Relaxed crystal structures

GaAlCl4 (P21/c), relaxed in HSE06:
{"group": "P2_1/c", "cell": {"a": 7.322, "b": 10.04, "c": 12.393, "beta": 126.16}, "sites": [["Ga", "4e", 0.1254, 0.245, 0.2494], ["Al", "4e", 0.4388, 0.0049, 0.6884], ["Cl", "4e", 0.2021, 0.5353, 0.6898], ["Cl", "4e", 0.255, 0.1762, 0.5676], ["Cl", "4e", 0.3203, -0.0252, 0.809], ["Cl", "4e", 0.3832, 0.667, 0.0687]]}

Bi2Ga2Al2O9 (Pbam), relaxed in HSE06:
{"group": "Pbam", "cell": {"a": 7.877, "b": 8.2, "c": 5.768}, "sites": [["Bi", "4g", 0.1727, 0.333, 0], ["Ga", "4h", 0.1525, 0.6641, 0.5], ["Al", "4e", 0, 0, 0.2582], ["O", "2d", 0, 0.5, 0.5], ["O", "4g", 0.1405, 0.0713, 0], ["O", "4h", 0.1287, 0.0885, 0.5], ["O", "8i", 0.1294, 0.7998, 0.244]]}

ZnGaAlS4 (I-4), relaxed in HSE06:
{"group": "I-4", "cell": {"a": 5.344, "c": 10.388}, "sites": [["Zn", "2a", 0, 0, 0], ["Ga", "2c", 0, 0.5, 0.25], ["Al", "2b", 0, 0, 0.5], ["S", "8g", 0.2409, 0.2441, 0.6281]]}

BaGaAlO4 (C2), relaxed in HSE06:
{"group": "C2", "cell": {"a": 9.213, "b": 5.264, "c": 8.905, "beta": 92.23}, "sites": [["Ba", "4c", 0.0091, 0, 0.2399], ["Ga", "4c", 0.1654, 0.4758, 0.5552], ["Al", "4c", 0.1668, 0.5249, 0.9451], ["O", "2a", 0, 0.6475, 0], ["O", "2b", 0, 0.2953, 0.5], ["O", "4c", 0.1654, 0.5875, 0.751], ["O", "4c", 0.1799, 0.7551, 0.4365], ["O", "4c", 0.184, 0.1969, 0.9784]]}

GaAlI4 (Pnna), relaxed in HSE06:
{"group": "Pnna", "cell": {"a": 8.576, "b": 11.415, "c": 11.695}, "sites": [["Ga", "4d", 0.0634, 0.25, 0.25], ["Al", "4c", 0.25, 0, 0.6915], ["I", "8e", 0.0081, 0.0284, 0.8136], ["I", "8e", 0.1934, 0.68, 0.9317]]}

ZnGa2S4 (I-4), relaxed in HSE06:
{"group": "I-4", "cell": {"a": 5.348, "c": 10.415}, "sites": [["Zn", "2a", 0, 0, 0], ["Ga", "2c", 0, 0.5, 0.25], ["Ga", "2b", 0, 0, 0.5], ["S", "8g", 0.258, 0.2527, 0.1297]]}
